Relaxed structures from a DFT study of the MnP-type NiSi(010) / 4 atomic planes of hcp Ti(0001) / bcc W(110) junction

They can include metastable forms and reference structures, such as a clean host or a free molecule. Learned potentials proposed many of the starting structures, and made any amorphous part.

One of the parted halves (Ni42Si42Ti48, net moment 12.3 μB), relaxed in r2SCAN with the first 36 atoms held:
132
Lattice="7.661 0 0 -2.697 11.595 0 0 0 44" pbc="T T F"
Si 1.637 0.182 6.5
Si 6.115 0.77 6.5
Ni 2.66 2.349 6.5
Ni 0.435 3.817 6.5
Si 5.845 4.047 6.5
Si 2.663 4.635 6.5
Ni -0.793 6.214 6.5
Ni 4.643 7.682 6.5
Si 2.392 7.912 6.5
Si -0.79 8.5 6.5
Ni 3.416 10.079 6.5
Ni 1.191 11.547 6.5
Si 4.217 1.575 8.125
Si 1.035 2.164 8.125
Ni 6.445 2.393 8.125
Ni 4.22 3.861 8.125
Si 0.764 5.44 8.125
Si 5.243 6.029 8.125
Ni 2.992 6.258 8.125
Ni 0.767 7.726 8.125
Si 4.973 9.305 8.125
Si 1.79 9.894 8.125
Ni -0.461 10.123 8.125
Ni -2.686 11.591 8.125
Si 1.637 0.182 9.75
Si 6.115 0.77 9.75
Ni 2.66 2.349 9.75
Ni 0.435 3.817 9.75
Si 5.845 4.047 9.75
Si 2.663 4.635 9.75
Ni -0.793 6.214 9.75
Ni 4.643 7.682 9.75
Si 2.392 7.912 9.75
Si -0.79 8.5 9.75
Ni 3.416 10.079 9.75
Ni 1.191 11.547 9.75
Ni 0.009 0.002 11.368
Si 4.219 1.576 11.373
Si 1.03 2.165 11.372
Ni 6.44 2.395 11.37
Ni 4.218 3.867 11.368
Si 0.766 5.441 11.373
Si 5.238 6.029 11.371
Ni 2.986 6.261 11.37
Ni 0.765 7.733 11.367
Si 4.974 9.306 11.372
Si 1.786 9.894 11.371
Ni -0.466 10.125 11.37
Si 1.633 0.177 12.999
Si 6.119 0.777 13.004
Ni 2.659 2.349 12.981
Ni 0.435 3.821 12.994
Si 5.842 4.045 12.997
Si 2.666 4.642 13.004
Ni -0.794 6.215 12.979
Ni 4.643 7.686 12.992
Si 2.388 7.909 12.998
Si -0.787 8.507 13.004
Ni 3.414 10.079 12.981
Ni 1.191 11.55 12.993
Si 4.21 1.59 14.628
Si 1.023 2.17 14.621
Ni 4.216 3.856 14.63
Si 0.756 5.456 14.629
Si 5.231 6.037 14.62
Ni 0.765 7.722 14.634
Si 4.964 9.319 14.629
Si 1.78 9.903 14.621
Ni -2.688 11.586 14.634
Ni 6.443 2.397 14.651
Ni 2.989 6.262 14.652
Ni -0.462 10.126 14.652
Si 5.93 4.101 16.149
Si 2.479 7.968 16.148
Si 1.723 0.235 16.151
Si 6.09 0.681 16.163
Ni 2.618 2.302 16.206
Ni 0.487 3.849 16.187
Si 2.639 4.545 16.163
Ni -0.838 6.166 16.208
Ni 4.696 7.713 16.189
Si -0.817 8.411 16.163
Ni 3.374 10.032 16.207
Ni 1.244 11.58 16.188
Ti 0.109 1.744 17.829
Ti 4.748 2.494 17.771
Ti 4.317 5.606 17.839
Ti 1.295 6.358 17.762
Ti 0.865 9.475 17.826
Ti -2.156 10.224 17.778
Ti 2.686 0.709 18.428
Ti 2.074 3.661 18.433
Ti -0.765 4.576 18.427
Ti -1.379 7.528 18.434
Ti 3.443 8.439 18.427
Ti 2.83 11.393 18.434
Ti 7.439 0.009 20.318
Ti 6.535 2.7 20.324
Ti 3.985 3.873 20.317
Ti 3.083 6.565 20.328
Ti 0.533 7.737 20.314
Ti -0.369 10.428 20.323
Ti 4.378 1.121 20.501
Ti 1.542 2.039 20.52
Ti 0.926 4.985 20.501
Ti 5.751 5.902 20.52
Ti 5.133 8.85 20.503
Ti 2.298 9.765 20.517
Ti 2.692 0.688 22.803
Ti -0.16 1.759 22.846
Ti 4.778 2.769 22.849
Ti 2.084 3.67 22.816
Ti -0.76 4.553 22.805
Ti 4.051 5.624 22.85
Ti 1.326 6.632 22.846
Ti -1.367 7.533 22.815
Ti 3.447 8.418 22.805
Ti 0.598 9.489 22.847
Ti -2.127 10.498 22.849
Ti 2.841 11.397 22.811
Ti 4.407 1.025 24.973
Ti 1.637 1.99 24.967
Ti 0.954 4.892 24.978
Ti 5.847 5.856 24.97
Ti 5.163 8.755 24.977
Ti 2.394 9.723 24.968
Ti 7.17 0.093 25.067
Ti 6.488 2.977 25.066
Ti 3.719 3.957 25.069
Ti 3.034 6.842 25.068
Ti 0.267 7.823 25.066
Ti -0.418 10.707 25.066

One of the parted halves (W65), relaxed in r2SCAN with the first 26 atoms held:
65
Lattice="7.661 0 0 -2.697 11.595 0 0 0 44" pbc="T T F"
W 5.541 0.652 34.225
W 2.977 1.543 34.225
W 0.412 2.435 34.225
W 5.508 3.327 34.225
W 2.944 4.219 34.225
W 0.379 5.111 34.225
W 5.475 6.003 34.225
W 2.911 6.895 34.225
W 0.346 7.787 34.225
W 5.442 8.679 34.225
W 2.878 9.571 34.225
W 0.313 10.463 34.225
W -2.252 11.355 34.225
W 1.711 0.652 36.5
W 6.807 1.543 36.5
W 4.243 2.435 36.5
W 1.678 3.327 36.5
W -0.887 4.219 36.5
W 4.209 5.111 36.5
W 1.645 6.003 36.5
W -0.92 6.895 36.5
W 4.176 7.787 36.5
W 1.612 8.679 36.5
W -0.953 9.571 36.5
W 4.143 10.463 36.5
W 1.579 11.355 36.5
W 1.71 0.65 27.466
W 6.807 1.543 27.466
W 4.242 2.434 27.466
W 1.678 3.326 27.466
W -0.887 4.218 27.466
W 4.209 5.11 27.466
W 1.644 6.002 27.466
W -0.921 6.894 27.467
W 4.176 7.786 27.466
W 1.611 8.678 27.466
W -0.954 9.57 27.466
W 4.142 10.462 27.467
W 1.578 11.354 27.466
W 5.541 0.651 29.675
W 2.977 1.543 29.675
W 0.412 2.435 29.675
W 5.508 3.327 29.675
W 2.944 4.219 29.675
W 0.379 5.11 29.675
W 5.475 6.003 29.675
W 2.91 6.894 29.675
W 0.346 7.786 29.675
W 5.442 8.678 29.675
W 2.877 9.57 29.675
W 0.313 10.462 29.675
W -2.252 11.354 29.675
W 1.711 0.651 31.95
W 6.807 1.543 31.95
W 4.242 2.435 31.95
W 1.678 3.327 31.95
W -0.887 4.219 31.95
W 4.209 5.111 31.95
W 1.644 6.003 31.95
W -0.92 6.895 31.95
W 4.176 7.787 31.95
W 1.612 8.679 31.95
W -0.953 9.57 31.95
W 4.143 10.462 31.95
W 1.578 11.354 31.95
